Relaxed point defects in Zr3SnO8 (P-43m)

Each is one defect in a periodic cell, named by the atoms that it adds and removes. Nearby atoms may have rearranged, and its site needn't be the most stable one. Unless it was free, the lattice is the bulk crystal's, which may come from another functional.

One O vacancy (O63Sn8Zr24), relaxed in r2SCAN:
95
Lattice="10.257 0 0 0 10.257 0 0 0 10.257" pbc="T T T"
Zr 7.745 7.745 0.01
Sn 0.243 0.243 0.243
O 6.197 1.13 1.13
O 3.972 3.972 1.083
O 1.13 6.197 1.13
O 9.164 9.164 1.123
O 9.086 4.021 1.183
O 6.26 6.26 1.168
O 4.021 9.086 1.183
O 3.504 1.427 1.427
O 1.427 3.504 1.427
O 8.693 1.541 1.541
O 6.578 3.642 1.476
O 3.642 6.578 1.476
O 8.76 6.632 1.504
O 1.541 8.693 1.541
O 6.632 8.76 1.504
Zr 5.098 2.541 2.541
Zr 2.541 5.098 2.541
Zr 10.243 7.681 2.549
Zr 7.681 10.243 2.549
Zr 10.161 2.621 2.621
Zr 7.655 5.139 2.559
Zr 5.139 7.655 2.559
Zr 2.621 10.161 2.621
O 1.427 1.427 3.504
O 6.578 1.476 3.642
O 3.568 3.568 3.568
O 1.476 6.578 3.642
O 8.724 3.685 3.685
O 6.602 6.602 3.689
O 3.685 8.724 3.685
O 8.819 8.819 3.677
O 3.972 1.083 3.972
O 9.086 1.183 4.021
O 1.083 3.972 3.972
O 6.199 3.969 3.969
O 3.969 6.199 3.969
O 9.115 6.288 4
O 1.183 9.086 4.021
O 6.288 9.115 4
Zr 2.541 2.541 5.098
Zr 7.655 2.559 5.139
Sn 10.247 5.143 5.143
Zr 2.559 7.655 5.139
Sn 5.143 10.247 5.143
Sn 10.24 10.24 5.071
Sn 5.153 5.153 5.153
Zr 7.712 7.712 5.156
O 1.13 1.13 6.197
O 3.969 3.969 6.199
O 6.26 1.168 6.26
O 9.115 4 6.288
O 1.168 6.26 6.26
O 6.291 6.291 6.291
O 4 9.115 6.288
O 9.14 9.14 6.28
O 3.642 1.476 6.578
O 8.76 1.504 6.632
O 1.476 3.642 6.578
O 6.602 3.689 6.602
O 3.689 6.602 6.602
O 8.801 6.623 6.623
O 1.504 8.76 6.632
O 6.623 8.801 6.623
Zr 7.745 0.01 7.745
Zr 10.243 2.549 7.681
Zr 5.139 2.559 7.655
Zr 2.559 5.139 7.655
Zr 7.712 5.156 7.712
Zr 0.01 7.745 7.745
Zr 5.156 7.712 7.712
Zr 2.549 10.243 7.681
O 1.541 1.541 8.693
O 3.685 3.685 8.724
O 8.737 8.737 8.737
O 6.632 1.504 8.76
O 8.819 3.677 8.819
O 1.504 6.632 8.76
O 6.623 6.623 8.801
O 3.677 8.819 8.819
O 4.021 1.183 9.086
O 1.183 4.021 9.086
O 6.288 4 9.115
O 4 6.288 9.115
O 9.14 6.28 9.14
O 6.28 9.14 9.14
O 9.164 1.123 9.164
O 1.123 9.164 9.164
Zr 7.681 2.549 10.243
Zr 2.621 2.621 10.161
Sn 5.143 5.143 10.247
Sn 10.24 5.071 10.24
Zr 2.549 7.681 10.243
Sn 5.071 10.24 10.24
